Relaxed surfaces of SiCu2S3 (Cc)

Miller indices refer to the conventional cell with roughly a = 6.3 Å, b = 11.1 Å, c = 6.3 Å, beta = 108.0°. A slab's termination, or an adsorbate's site, needn't be the most stable one. Unless it was free, the lattice is the bulk crystal's, which may come from another functional.

A (010) slab (8 Cu, 12 S and 4 Si atoms), relaxed in r2SCAN+rVV10:
24
Lattice="6.2824 0 0 1.9692 5.9463 0 0 0 23.5257" pbc="T T F"
S 2.97 2.234 6.84
S 7.085 5.431 6.968
Si 3.407 0.4 7.718
Cu 1.231 3.364 7.687
Cu 3.93 2.815 8.804
S 4.005 5.208 8.821
Cu 6.159 0.034 8.932
S 6.163 2.326 9.141
Cu 2.974 0.099 10.706
S 2.955 2.378 10.869
Si 7.208 2.925 10.854
S 7.113 5.162 10.891
S 6.128 2.189 12.634
S 3.939 5.351 12.657
Si 8.193 5.898 12.672
Cu 3.958 3.072 12.82
S 7.147 5.299 14.385
Cu 7.144 3.008 14.594
S 3.021 2.234 14.705
Cu 4.915 5.788 14.721
Cu 0.246 0.391 15.839
Si 4.392 3.373 15.808
S 6.101 2.457 16.558
S 3.954 5.207 16.686

A (13-3) slab (24 Cu, 36 S and 12 Si atoms), relaxed in r2SCAN+rVV10 with the first 24 atoms held:
72
Lattice="10.927 0 0 -3.6287 10.4093 0 0 0 23.4592" pbc="T T F"
S 6.019 9.815 10.703
Cu 0.534 0.757 10.788
Cu 7.873 0.84 10.833
S 6.019 4.714 10.768
S 2.49 4.779 10.821
Cu 0.533 5.958 10.772
Cu 7.873 6.028 10.834
S 2.394 9.933 10.778
Si 4.289 0.696 10.892
S -1.276 4.556 10.857
Si 4.277 5.875 10.874
S -1.184 9.879 10.939
S 4.229 2.016 12.52
S 0.605 2.134 12.594
Cu 6.043 3.367 12.604
Cu 2.455 3.45 12.649
S 0.601 7.325 12.584
S 7.999 7.39 12.638
Cu 6.042 8.568 12.589
Si -1.129 3.306 12.709
S 4.233 7.167 12.674
Si -1.141 8.485 12.691
Cu 2.455 8.639 12.651
S 7.953 2.08 12.756
S 5.959 4.44 6.578
S 2.393 4.918 6.836
S -1.251 9.97 6.846
S 2.293 9.972 6.826
S 5.92 9.595 7.174
S -1.236 4.704 7.446
Cu 4.454 5.628 7.627
Cu 7.23 5.849 7.561
Cu 0.483 0.318 7.736
Si 4.154 0.101 7.75
Cu 7.759 0.406 7.759
Si 0.717 5.475 7.895
Cu 6.096 3.827 8.696
Cu 2.175 3.738 8.788
Cu -1.228 8.814 8.801
Cu 2.27 8.824 8.801
S 0.56 7.284 8.921
S 0.534 2.155 8.977
S 7.813 2.237 9.008
Si 9.646 3.248 9.036
S 7.866 7.383 8.979
Si 6.087 8.573 8.986
S 4.12 1.851 9.054
S 4.234 7.291 9.148
S -1.155 4.594 14.375
S 6.211 4.838 14.399
S 6.089 9.975 14.411
S 2.516 10.095 14.432
S -1.163 9.723 14.485
Si 7.982 0.772 14.617
Cu 0.644 0.932 14.555
Cu 4.301 1.148 14.605
S 2.548 4.672 14.556
Si 4.409 5.925 14.552
Cu 0.419 6.257 14.601
Cu 8.104 6.286 14.639
Cu 2.395 8.243 15.626
Si 2.686 2.778 15.655
Cu 6.168 3.09 15.717
Si -1.214 7.881 15.701
Cu 6.16 8.205 15.725
Cu -0.96 2.846 15.762
S 4.256 7.127 16.225
S 8.002 1.939 16.345
S 0.945 2.07 16.519
S 4.393 2.144 16.628
S 0.593 7.347 16.579
S 7.97 7.342 16.675

A (010) slab (12 Cu, 18 S and 6 Si atoms), relaxed in r2SCAN+rVV10 with the first 20 atoms held:
36
Lattice="6.2824 0 0 1.9692 5.9463 0 0 0 29.0571" pbc="T T F"
Cu 3.051 0.121 10.794
S 3.003 2.398 10.831
Si 0.987 2.973 10.822
S 7.159 5.207 10.924
S 6.175 2.234 12.601
Si 0.003 0 12.703
Cu 4.036 3.094 12.732
S 3.987 5.371 12.695
S 7.184 5.364 14.409
Cu 7.177 3.104 14.467
Cu 3.051 0.131 14.59
S 3.058 2.391 14.648
Cu 6.192 0.121 16.325
S 6.144 2.398 16.362
Si 4.128 2.973 16.354
S 4.018 5.207 16.456
S 3.033 2.234 18.133
Si 3.144 0 18.235
S 7.128 5.371 18.226
Cu 7.177 3.094 18.263
S 3.021 2.28 6.821
S 7.15 5.489 6.986
Si 3.457 0.451 7.71
Cu 1.292 3.414 7.68
Cu 3.981 2.887 8.779
S 4.077 5.275 8.859
Cu 6.217 0.078 8.961
S 6.209 2.377 9.12
S 4.053 5.35 19.937
Cu 4.061 3.051 20.096
S 6.233 2.302 20.198
Cu 8.107 5.86 20.278
Si 1.3 3.424 21.347
Cu 3.449 0.441 21.378
S 3.024 2.516 22.071
S 7.147 5.253 22.236
